Relaxed structures from a DFT study of the reaction Ru(C2H5)Cp(CO)2* + H* → Ru(C2H5)(CO)2* + CpH* on Ru(0001) precovered with 10.1 H per nm²

They can include metastable forms and reference structures, such as a clean host or a free molecule. Learned potentials proposed many of the starting structures, and made any amorphous part.

A slab (H16Ru100), relaxed in rev-vdW-DF2 with the first 50 atoms held:
116
Lattice="13.5531 0 0 -6.7765 11.7373 0 0 0 27.5" pbc="T T F"
Ru 0 1.565 6
Ru 2.711 1.565 6
Ru 5.421 1.565 6
Ru 8.132 1.565 6
Ru 10.842 1.565 6
Ru -1.355 3.912 6
Ru 1.355 3.912 6
Ru 4.066 3.912 6
Ru 6.777 3.912 6
Ru 9.487 3.912 6
Ru -2.711 6.26 6
Ru 0 6.26 6
Ru 2.711 6.26 6
Ru 5.421 6.26 6
Ru 8.132 6.26 6
Ru -4.066 8.607 6
Ru -1.355 8.607 6
Ru 1.355 8.607 6
Ru 4.066 8.607 6
Ru 6.776 8.607 6
Ru -5.421 10.955 6
Ru -2.711 10.955 6
Ru 0 10.955 6
Ru 2.711 10.955 6
Ru 5.421 10.955 6
Ru 1.355 0.782 8.138
Ru 4.066 0.782 8.138
Ru 6.777 0.782 8.138
Ru 9.487 0.782 8.138
Ru 12.198 0.782 8.138
Ru 0 3.13 8.138
Ru 2.711 3.13 8.138
Ru 5.421 3.13 8.138
Ru 8.132 3.13 8.138
Ru 10.843 3.13 8.138
Ru -1.355 5.477 8.138
Ru 1.355 5.477 8.138
Ru 4.066 5.477 8.138
Ru 6.777 5.477 8.138
Ru 9.487 5.477 8.138
Ru -2.711 7.825 8.138
Ru 0 7.825 8.138
Ru 2.711 7.825 8.138
Ru 5.421 7.825 8.138
Ru 8.132 7.825 8.138
Ru -4.066 10.172 8.138
Ru -1.355 10.172 8.138
Ru 1.355 10.172 8.138
Ru 4.066 10.172 8.138
Ru 6.777 10.172 8.138
Ru -0.002 6.255 10.249
Ru -1.356 8.61 10.238
Ru 4.066 8.603 10.25
Ru 0.001 1.572 10.261
Ru 2.714 1.563 10.255
Ru 5.423 1.567 10.268
Ru 8.127 1.566 10.261
Ru 10.84 1.567 10.254
Ru -1.357 3.914 10.25
Ru 1.356 3.913 10.251
Ru 4.071 3.912 10.257
Ru 6.778 3.91 10.258
Ru 9.485 3.913 10.259
Ru -2.708 6.255 10.259
Ru 2.71 6.255 10.257
Ru 5.424 6.254 10.26
Ru 8.134 6.258 10.256
Ru -4.063 8.605 10.256
Ru 1.357 8.609 10.252
Ru 6.778 8.603 10.259
Ru -5.419 10.954 10.259
Ru -2.708 10.954 10.26
Ru 0 10.959 10.264
Ru 2.707 10.957 10.253
Ru 5.42 10.954 10.259
Ru 4.062 0.825 12.343
Ru 6.781 0.824 12.348
Ru 9.496 0.825 12.337
Ru 2.754 3.104 12.336
Ru 5.421 3.113 12.317
Ru 8.141 3.128 12.316
Ru 10.811 3.101 12.336
Ru 6.817 5.45 12.341
Ru 9.45 5.461 12.341
Ru -0.021 7.837 12.349
Ru 1.372 0.79 12.36
Ru 12.186 0.792 12.363
Ru 0.003 3.115 12.403
Ru 4.078 5.449 12.367
Ru -1.36 5.483 12.403
Ru 1.372 5.466 12.401
Ru -2.688 7.829 12.36
Ru 2.716 7.822 12.392
Ru 5.438 7.81 12.403
Ru 8.136 7.804 12.36
Ru -1.35 10.148 12.366
Ru -4.05 10.177 12.408
Ru 1.344 10.174 12.406
Ru 4.068 10.181 12.393
Ru 6.78 10.169 12.397
H -0.004 1.59 13.428
H -1.385 3.907 13.399
H 1.378 3.897 13.407
H -2.724 6.247 13.404
H 2.717 6.239 13.422
H 5.451 6.196 13.405
H -0.014 6.262 13.413
H -4.036 8.593 13.41
H 1.334 8.612 13.419
H 4.064 8.609 13.421
H 6.783 8.58 13.431
H -5.396 10.966 13.423
H -2.695 10.97 13.404
H -0.006 10.973 13.408
H 2.696 10.99 13.402
H 5.395 10.967 13.425
